Relaxed surfaces of SrLu2O4 (Pnma)

Miller indices refer to the conventional cell with roughly a = 10.0 Å, b = 3.3 Å, c = 11.8 Å. A slab's termination, or an adsorbate's site, needn't be the most stable one. Unless it was free, the lattice is the bulk crystal's, which may come from another functional.

A (001) slab (8 Lu, 16 O and 4 Sr atoms), relaxed in r2SCAN:
28
Lattice="3.3306 0 0 0 9.9662 0 0 0 26.3502" pbc="T T F"
O 2.498 9.871 7.95
O 0.833 2.904 8.592
Sr 2.498 7.658 8.654
Lu 0.833 0.761 8.93
Lu 2.498 4.142 8.993
O 0.833 5.768 9.075
O 0.833 8.66 10.176
O 2.498 1.204 10.599
O 2.498 4.322 11.066
Lu 0.833 5.826 11.508
Lu 2.498 9.248 11.627
Sr 0.833 2.487 11.949
O 2.498 7.083 12.257
O 0.833 9.797 12.926
O 0.833 4.814 13.425
O 2.498 2.1 14.093
Sr 0.833 7.47 14.402
Lu 2.498 4.265 14.723
Lu 0.833 0.843 14.842
O 2.498 9.305 15.284
O 2.498 6.188 15.751
O 0.833 3.677 16.174
O 0.833 0.784 17.275
Lu 0.833 5.744 17.42
Lu 2.498 9.125 17.357
Sr 2.498 2.675 17.696
O 0.833 7.887 17.759
O 2.498 4.888 18.4

A (100) slab (16 Lu, 32 O and 8 Sr atoms), relaxed in r2SCAN:
56
Lattice="3.3306 0 0 0 11.7292 0 0 0 35.2583" pbc="T T F"
Sr 2.498 3.96 7.928
O 0.833 2.214 8.162
O 0.833 5.653 8.785
Lu 2.498 1.27 9.383
O 2.498 10.894 9.426
Lu 2.498 7.111 9.501
O 0.833 8.285 10.038
O 2.498 3.394 10.347
Lu 0.833 10.406 10.678
O 0.833 0.938 10.904
Lu 0.833 4.56 11.012
O 2.498 6.12 11.335
O 2.498 9.718 12.224
Sr 0.833 7.732 12.64
Sr 2.498 1.711 12.661
O 0.833 3.886 13.046
O 0.833 0.253 13.931
Lu 2.498 10.454 14.303
Lu 2.498 4.536 14.438
O 2.498 6.742 14.371
O 0.833 9.177 14.928
O 2.498 2.537 15.336
Lu 0.833 1.261 15.927
O 0.833 4.962 15.9
Lu 0.833 7.17 15.865
O 2.498 11.471 16.352
O 2.498 7.843 17.213
Sr 0.833 9.952 17.56
Sr 2.498 4.088 17.699
O 0.833 1.978 18.045
O 0.833 5.606 18.906
Lu 2.498 7.125 19.332
Lu 2.498 1.306 19.393
O 2.498 10.827 19.358
O 0.833 8.401 19.923
O 2.498 3.312 20.33
Lu 0.833 10.401 20.82
O 0.833 0.877 20.887
Lu 0.833 4.589 20.955
O 2.498 6.117 21.327
O 2.498 9.751 22.212
Sr 2.498 1.867 22.618
Sr 0.833 7.576 22.597
O 0.833 3.854 23.035
O 0.833 0.256 23.923
Lu 2.498 10.424 24.247
O 2.498 6.803 24.354
Lu 2.498 4.541 24.58
O 0.833 9.258 24.912
O 2.498 2.42 25.221
Lu 0.833 1.247 25.757
O 0.833 5.029 25.833
Lu 0.833 7.134 25.876
O 2.498 11.518 26.473
O 2.498 8.079 27.096
Sr 0.833 9.825 27.33

A (302) slab (32 Lu, 64 O and 16 Sr atoms), relaxed in r2SCAN with the first 44 atoms held:
112
Lattice="3.3306 0 0 0 40.4409 0 0 0 26.7788" pbc="T T F"
O 2.498 18.579 11.439
Sr 2.498 0.328 11.828
Lu 0.833 17.039 11.809
Sr 0.833 20.512 11.764
Lu 0.833 37.207 11.786
Lu 2.498 3.599 11.949
Lu 0.833 6.607 11.939
O 2.498 15.642 11.91
Lu 2.498 23.826 11.892
Lu 0.833 26.82 11.996
O 0.833 35.005 11.978
Sr 0.833 9.878 12.06
Lu 2.498 13.439 12.102
Sr 2.498 30.135 12.125
Lu 2.498 33.607 12.079
O 0.833 32.068 12.449
O 2.498 7.862 12.784
O 0.833 4.697 13.042
O 0.833 23.021 13.039
O 2.498 25.711 13.126
O 2.498 11.511 13.173
O 2.498 37.287 13.298
O 0.833 28.478 13.481
O 0.833 13.812 13.606
O 2.498 2.302 13.74
O 2.498 20.626 13.737
O 0.833 40.053 13.653
O 0.833 17.461 13.995
O 2.498 33.696 14.33
Lu 0.833 11.884 14.677
Sr 2.498 15.445 14.719
Lu 0.833 32.157 14.7
Sr 0.833 35.629 14.654
Lu 2.498 18.716 14.84
Lu 0.833 21.724 14.83
O 2.498 30.759 14.801
Lu 2.498 38.944 14.783
Lu 0.833 1.497 14.887
O 0.833 9.682 14.868
Sr 2.498 4.812 15.015
Lu 2.498 8.284 14.969
Sr 0.833 24.996 14.951
Lu 2.498 28.557 14.993
O 0.833 6.744 15.339
O 0.833 9.851 8.055
O 2.498 12.924 8.232
O 2.498 23.303 8.198
O 2.498 30.881 8.15
O 0.833 37.698 8.219
O 0.833 27.546 8.408
O 2.498 3.464 8.573
Sr 2.498 25.697 8.849
Lu 0.833 11.85 8.938
O 2.498 0.538 8.963
Lu 0.833 1.863 8.953
Sr 0.833 5.166 9.014
Lu 2.498 8.972 9.034
O 0.833 19.983 9.042
Lu 2.498 28.855 9.025
Lu 0.833 22.354 9.062
Lu 0.833 31.773 9.114
Lu 2.498 38.632 9.12
Sr 0.833 35.412 9.219
Sr 2.498 14.983 9.307
Lu 2.498 18.657 9.308
O 0.833 17.028 9.451
O 2.498 33.335 9.75
O 0.833 7.727 9.984
O 0.833 30.001 10.24
O 2.498 10.625 10.315
O 2.498 36.755 10.372
O 0.833 13.471 10.62
O 2.498 21.977 10.644
O 0.833 24.763 10.627
O 0.833 39.17 10.791
O 2.498 5.494 10.866
O 2.498 27.591 10.885
O 0.833 2.406 11.033
O 2.498 22.918 15.746
O 0.833 19.83 15.913
O 0.833 38.173 15.893
O 2.498 26.594 15.988
O 0.833 3.346 16.134
O 2.498 0.56 16.152
O 2.498 11.852 16.159
O 0.833 29.009 16.407
O 0.833 14.699 16.464
O 2.498 35.763 16.538
O 2.498 17.596 16.795
O 0.833 32.429 17.029
O 2.498 8.295 17.328
Lu 0.833 6.666 17.471
Sr 0.833 10.34 17.472
Sr 2.498 30.352 17.56
Lu 2.498 2.969 17.717
O 2.498 5.34 17.737
Lu 0.833 16.352 17.745
Lu 0.833 27.132 17.659
Lu 2.498 33.991 17.665
Lu 2.498 13.474 17.841
Sr 2.498 20.157 17.764
Lu 2.498 23.46 17.825
O 0.833 24.785 17.816
Lu 0.833 36.909 17.754
Sr 0.833 40.067 17.929
O 0.833 21.859 18.205
O 2.498 38.218 18.37
O 0.833 12.399 18.547
O 0.833 2.02 18.581
O 2.498 28.066 18.56
O 0.833 34.883 18.629
O 2.498 15.473 18.724

A (101) slab (16 Lu, 32 O and 8 Sr atoms), relaxed in r2SCAN with the first 28 atoms held:
56
Lattice="3.3306 0 0 0 15.3915 0 0 0 31.4575" pbc="T T F"
Lu 0.833 11.643 11.991
O 0.833 9.516 12.593
O 2.498 2.055 12.87
Lu 2.498 8.162 12.954
O 0.833 14.788 13.289
O 2.498 12.005 13.461
O 0.833 6.719 13.607
Sr 2.498 4.76 13.651
Lu 0.833 1.48 14.148
Lu 2.498 13.912 14.608
O 2.498 8.672 15.149
Sr 0.833 10.632 15.104
O 0.833 3.387 15.295
O 2.498 0.603 15.466
Lu 0.833 7.23 15.801
O 0.833 13.336 15.886
O 2.498 5.876 16.163
Lu 2.498 3.749 16.765
O 2.498 11.115 17.021
Sr 0.833 0.243 17.392
O 0.833 8.054 17.868
Lu 0.833 12.399 17.888
O 2.498 2.056 18.179
O 0.833 4.397 18.171
Lu 2.498 9.446 18.463
O 2.498 13.791 18.482
Sr 2.498 6.21 18.958
O 0.833 10.73 19.329
O 0.833 11.129 8.367
Lu 2.498 12.173 9.104
O 2.498 4.732 9.576
Sr 0.833 9.186 9.897
Lu 0.833 5.741 10.366
O 0.833 13.24 10.39
O 0.833 1.535 10.455
O 2.498 7.442 10.73
O 2.498 10.835 10.714
Lu 2.498 2.882 10.835
Sr 2.498 15.149 11.307
O 0.833 4.289 11.825
Lu 0.833 2.743 19.585
O 0.833 0.564 20.168
Lu 2.498 14.653 20.503
O 2.498 8.678 20.584
O 0.833 5.78 20.807
O 2.498 2.962 21.026
O 0.833 13.169 21.111
Sr 2.498 11.199 21.178
Lu 0.833 7.628 21.78
Lu 2.498 4.828 22.4
Sr 0.833 1.689 22.607
O 2.498 15.131 22.79
O 2.498 6.95 22.886
Lu 0.833 13.509 23.203
O 0.833 3.914 23.291
O 2.498 12.254 23.373

A (100) slab (48 Lu, 96 O and 24 Sr atoms), relaxed in r2SCAN:
168
Lattice="9.9918 0 0 0 11.7292 0 0 0 35.4064" pbc="T T F"
Sr 7.477 10.927 7.717
Sr 2.296 3.934 7.975
Sr 6.059 3.876 8.001
O 7.379 1.563 8.129
O 0.925 2.012 8.221
O 4.193 2.226 8.289
O 4.192 5.623 8.871
O 7.421 5.646 8.985
O 0.916 5.671 8.981
Lu 2.516 1.244 9.435
Lu 9.229 1.517 9.41
O 5.889 10.87 9.406
O 9.055 10.989 9.381
Lu 9.16 6.984 9.496
O 2.513 10.848 9.45
Lu 5.762 1.304 9.615
Lu 2.499 7.095 9.581
Lu 5.846 7.084 9.585
O 7.532 8.401 9.845
O 0.796 8.29 10.044
O 4.179 8.287 10.105
O 2.486 3.344 10.45
O 5.881 3.381 10.411
O 9.139 3.303 10.617
Lu 0.805 10.406 10.653
Lu 4.133 10.359 10.747
Lu 7.497 10.441 10.938
O 0.826 0.884 10.957
O 4.154 0.858 11.039
Lu 4.162 4.545 11.022
Lu 0.823 4.551 11.039
O 7.426 0.896 11.085
Lu 7.517 4.58 11.083
O 2.524 6.116 11.428
O 5.837 6.143 11.448
O 9.149 6.136 11.405
O 2.486 9.736 12.243
O 5.85 9.703 12.28
O 9.152 9.741 12.262
Sr 2.478 1.709 12.712
Sr 9.151 1.717 12.715
Sr 0.833 7.73 12.672
Sr 4.166 7.691 12.711
Sr 7.504 7.683 12.738
Sr 5.82 1.734 12.824
O 0.84 3.908 13.123
O 4.176 3.896 13.1
O 7.481 3.913 13.148
O 4.164 0.241 14.018
O 7.488 0.232 14.018
O 0.831 0.251 14.007
O 2.5 6.743 14.439
O 9.155 6.741 14.438
Lu 5.825 10.441 14.397
Lu 2.497 10.456 14.357
Lu 9.164 10.46 14.388
Lu 2.501 4.537 14.485
Lu 5.828 4.548 14.511
Lu 9.164 4.531 14.503
O 5.835 6.749 14.454
O 0.834 9.172 14.974
O 4.155 9.168 14.983
O 7.501 9.165 14.992
O 2.503 2.538 15.407
O 5.826 2.529 15.407
O 9.154 2.535 15.418
Lu 0.836 7.168 15.918
Lu 4.161 7.171 15.94
Lu 0.836 1.264 15.993
Lu 4.157 1.254 16.006
Lu 7.493 1.257 16.008
O 0.838 4.965 15.972
O 4.163 4.967 15.976
O 7.493 4.965 15.986
Lu 7.496 7.165 15.953
O 2.495 11.463 16.416
O 5.828 11.456 16.425
O 9.161 11.464 16.421
O 2.495 7.84 17.284
O 5.827 7.845 17.291
O 9.166 7.839 17.285
Sr 0.836 9.949 17.634
Sr 7.493 9.95 17.647
Sr 4.16 9.953 17.651
Sr 2.501 4.089 17.755
Sr 5.825 4.084 17.772
Sr 9.16 4.085 17.759
O 0.834 1.981 18.116
O 4.166 1.975 18.123
O 7.487 1.975 18.121
O 0.834 5.591 18.982
O 4.167 5.598 18.99
O 7.492 5.599 18.985
Lu 2.504 7.119 19.4
Lu 5.825 7.129 19.413
Lu 9.16 7.121 19.398
O 2.499 10.832 19.43
O 5.824 10.829 19.435
O 9.16 10.829 19.42
Lu 2.5 1.306 19.467
Lu 5.825 1.304 19.488
Lu 9.157 1.3 19.453
O 0.835 8.394 19.999
O 4.159 8.403 19.999
O 7.499 8.4 19.988
O 2.506 3.303 20.424
O 5.827 3.307 20.433
O 9.152 3.301 20.415
Lu 0.833 10.413 20.896
Lu 4.16 10.401 20.922
Lu 7.489 10.395 20.903
O 0.826 0.884 20.952
O 4.162 0.879 20.968
O 7.498 0.876 20.968
Lu 0.836 4.576 21.009
Lu 4.165 4.591 21.049
Lu 7.489 4.595 21.018
O 2.497 6.106 21.389
O 5.83 6.116 21.399
O 9.165 6.096 21.388
O 2.485 9.76 22.307
O 5.822 9.773 22.283
O 9.171 9.778 22.259
Sr 0.841 7.598 22.583
Sr 2.496 1.826 22.695
Sr 9.149 1.818 22.668
Sr 5.828 1.865 22.734
Sr 4.184 7.573 22.695
Sr 7.502 7.582 22.691
O 0.811 3.838 23.127
O 7.501 3.876 23.144
O 4.175 3.871 23.164
O 0.824 0.279 23.958
O 4.137 0.251 23.978
O 7.504 0.272 24.001
O 9.227 6.761 24.321
Lu 9.136 10.444 24.323
O 2.507 6.723 24.367
O 5.835 6.749 24.449
Lu 2.499 10.409 24.384
Lu 5.838 10.415 24.367
Lu 9.156 4.576 24.469
Lu 2.528 4.494 24.66
Lu 5.856 4.541 24.753
O 7.514 9.168 24.789
O 0.78 9.245 24.995
O 4.175 9.208 24.957
O 2.482 2.423 25.301
O 5.865 2.426 25.362
O 9.121 2.536 25.561
Lu 0.815 1.22 25.821
Lu 4.163 1.23 25.825
Lu 0.899 7.169 25.791
Lu 7.493 1.12 25.91
O 0.772 5.005 26
O 4.148 4.983 25.956
O 7.598 5.124 26.026
Lu 4.145 7.109 25.971
Lu 7.424 7.382 25.996
O 5.745 11.536 26.426
O 9.232 11.511 26.422
O 2.469 11.488 26.535
O 2.468 8.091 27.117
O 5.736 7.877 27.185
O 9.274 7.427 27.277
Sr 0.602 9.741 27.406
Sr 4.365 9.799 27.432
Sr 9.176 5.063 27.69
